Relaxed point defects in KZnHTe (P63mc)

Each is one defect in a periodic cell, named by the atoms that it adds and removes. Nearby atoms may have rearranged, and its site needn't be the most stable one. Unless it was free, the lattice is the bulk crystal's, which may come from another functional.

One Zn vacancy (H18K18Te18Zn17), relaxed in r2SCAN+rVV10:
71
Lattice="0 0 12.1154 12.9788 0 0 -6.4894 11.24 0" pbc="T T T"
Zn 2.109 3.709 -0.001
Zn 6.476 3.74 0.013
Zn -2.07 3.774 0.027
Zn 0.024 7.504 0.022
Zn -4.258 7.557 0.028
Zn 8.547 0.118 0.068
Zn 4.367 7.341 0.064
H 4.374 0.005 1.622
H 6.487 3.745 1.631
H -2.172 3.799 1.65
H 2.191 3.776 1.623
H 0.036 7.512 1.64
H 8.648 0.052 1.675
H -4.286 7.459 1.651
H 4.363 7.458 1.672
K 4.331 2.498 2.586
K 0.015 2.575 2.598
K 8.662 2.56 2.615
K 2.165 6.22 2.617
K 6.545 6.221 2.614
K -2.134 6.261 2.611
K 4.245 9.94 2.635
K -4.246 9.964 2.599
K -0.013 10.001 2.618
Te 2.161 1.246 5.078
Te 10.827 1.241 5.059
Te 6.499 1.258 5.1
Te 0.011 4.989 5.109
Te 4.341 4.995 5.1
Te 8.67 5.005 5.102
Te 2.143 8.727 5.101
Te -2.16 8.754 5.109
Te 6.492 8.754 5.059
Zn 0.004 0.001 6.071
Zn 4.33 0.016 6.09
Zn 8.662 0 6.069
Zn -2.152 3.74 6.07
Zn 2.179 3.739 6.089
Zn 6.508 3.755 6.088
Zn -4.323 7.505 6.07
Zn -0.032 7.472 6.099
Zn 4.335 7.498 6.067
H 4.318 0.028 7.703
H 2.184 3.724 7.702
H 10.818 3.717 7.684
H 6.517 3.761 7.704
H -0.041 7.467 7.713
H 4.346 7.524 7.685
H 8.632 7.51 7.684
H 2.201 11.235 7.687
H 6.475 11.23 7.685
K 2.1 8.699 8.596
K 2.137 1.234 8.742
K 6.502 1.265 8.683
K 10.841 1.271 8.691
K 0.006 4.929 8.741
K 4.347 4.995 8.682
K 8.689 5.017 8.669
K -2.212 8.78 8.741
K 6.525 8.752 8.689
Te 4.326 2.495 11.15
Te -0.016 2.419 11.245
Te 8.677 2.543 11.16
Te 6.538 6.244 11.159
Te -2.13 6.264 11.155
Te 2.186 6.251 11.151
Te 4.154 9.887 11.167
Te -4.395 10.016 11.244
Te 0.03 10.005 11.152
H 5.586 10.667 11.569
Zn -2.214 11.211 12.114
